Relaxed point defects in Te2O3F2 (P-1)

Each is one defect in a periodic cell, named by the atoms that it adds and removes. Nearby atoms may have rearranged, and its site needn't be the most stable one. Unless it was free, the lattice is the bulk crystal's, which may come from another functional.

Sb in place of one Te atom (F20O30SbTe19, charge +1), loosely relaxed in r2SCAN+rVV10:
70
Lattice="2.0883 7.3328 -6.2794 7.7708 -1.1076 6.2542 7.7288 -5.102 -6.3354" pbc="T T T"
O 8.996 2.871 -10.932
F 10.897 0.449 -9.164
F 10.835 2.87 -9.081
O 8.527 0.959 -8.254
F 9.383 -1.74 -8.19
O 13.33 0.6 -8.169
Te 14.93 1.561 -7.933
Te 7.715 -0.843 -7.741
Sb 10.279 1.63 -7.704
O 7.195 -2.809 -6.892
O 5.696 0.312 -6.769
O 11.695 2.955 -6.817
O 6.771 3.13 -6.719
O 10.972 0.183 -6.601
O 9.427 -4.253 -5.898
O 13.282 -1.071 -5.885
O 8.237 -0.7 -5.943
O 9.353 2.029 -5.91
O 14.21 1.964 -5.947
O 2.762 5.337 -5.872
Te 7.732 -2.717 -5.099
Te 12.741 -2.9 -4.965
Te 12.413 3.269 -5.04
Te 7.407 3.382 -4.955
Te 10.075 0.632 -4.764
Te 5 0.674 -4.795
Te 15.202 0.746 -4.828
F 6.044 -1.919 -4.582
F 10.73 4.109 -4.553
F 11.038 -2.057 -4.509
F 5.699 4.208 -4.496
O 11.706 1.54 -4.361
O 6.612 1.596 -4.45
F 14.423 1.907 -3.378
F 4.247 1.806 -3.305
F 9.277 1.835 -3.335
F 13.358 -0.618 -3.058
F 7.948 5.513 -3.061
F 3.186 -0.68 -2.975
F 8.259 -0.697 -3.044
F 11.796 -3.039 -1.998
O 5.9 -0.554 -1.897
O 10.939 -0.432 -1.941
F 6.54 3.137 -1.866
F 11.578 3.204 -1.866
F 6.838 -3.192 -1.806
Te 7.471 0.448 -1.576
Te 2.383 0.486 -1.59
Te 12.581 0.506 -1.601
Te 10.133 -2.151 -1.503
Te 5.141 -2.355 -1.403
Te 9.862 3.972 -1.374
Te 4.834 3.901 -1.301
O 3.248 -0.888 -0.456
O 8.444 -0.828 -0.507
O 8.125 5.402 -0.48
O 4.397 1.958 -0.393
O 9.471 2.093 -0.422
O 10.725 -2.182 0.267
O 5.714 -2.072 0.375
O 6.808 0.806 0.409
O 11.848 0.873 0.38
Te 10.128 2.257 1.341
Te 2.575 -0.572 1.36
Te 7.737 -0.468 1.503
O 9.353 0.477 1.837
O 4.076 0.432 1.922
F 8.433 3.064 1.858
F 6.965 0.66 2.948
O 8.553 -1.55 4.35

Sb in place of one Te atom (F20O30SbTe19, atomic moments summing to 0.8 μB), loosely relaxed in r2SCAN+rVV10:
70
Lattice="2.0883 7.3328 -6.2794 7.7708 -1.1076 6.2542 7.7288 -5.102 -6.3354" pbc="T T T"
O 9.019 2.739 -10.765
F 10.668 0.459 -9.348
F 9.22 -1.865 -8.181
O 8.242 0.709 -8.241
O 13.324 0.652 -8.19
Sb 9.948 1.588 -7.856
Te 14.947 1.579 -7.895
Te 7.513 -1.051 -7.708
O 5.698 0.268 -6.763
O 11.816 3.145 -6.788
O 10.828 0.245 -6.722
O 6.805 3.156 -6.719
O 9.479 -4.252 -5.891
O 8.121 -0.874 -5.929
O 13.187 -0.942 -5.906
O 9.224 2.002 -5.886
O 14.262 1.987 -5.914
O 2.74 5.299 -5.869
Te 7.721 -2.807 -5.007
Te 12.778 -2.84 -4.978
Te 7.443 3.372 -4.952
Te 12.479 3.371 -5.012
Te 5.026 0.669 -4.769
Te 10.101 0.665 -4.807
Te 15.173 0.698 -4.806
F 11.064 -2.058 -4.482
F 6.011 -2.031 -4.497
O 6.652 1.579 -4.452
O 11.724 1.59 -4.474
F 5.727 4.163 -4.474
F 10.77 4.153 -4.51
F 9.553 -4.434 -3.293
F 4.276 1.81 -3.301
F 9.35 1.829 -3.317
F 14.406 1.853 -3.35
F 13.309 -0.681 -3.07
F 3.19 -0.699 -3.006
F 8.26 -0.688 -3.044
F 7.971 5.529 -3.023
F 6.831 -3.095 -1.867
F 11.861 -3.025 -1.918
O 5.894 -0.487 -1.888
O 10.94 -0.45 -1.907
F 11.596 3.193 -1.874
F 6.515 3.182 -1.832
Te 7.502 0.462 -1.576
Te 12.569 0.466 -1.595
Te 2.435 0.449 -1.543
Te 5.115 -2.283 -1.38
Te 10.15 -2.234 -1.441
Te 9.881 3.966 -1.383
Te 4.798 3.971 -1.333
O 14.87 -4.123 -0.515
O 8.408 -0.84 -0.487
O 8.117 5.391 -0.455
O 3.325 -0.857 -0.44
O 4.412 2.042 -0.404
O 9.507 2.056 -0.448
O 10.771 -2.064 0.33
O 5.754 -2.055 0.381
O 6.828 0.85 0.409
O 11.904 0.865 0.389
Te 10.13 2.281 1.32
Te 2.635 -0.463 1.532
Te 7.734 -0.442 1.508
O 9.355 0.484 1.818
F 8.413 3.052 1.802
O 4.241 0.473 1.875
F 6.978 0.703 2.967
O 8.582 -1.575 4.394
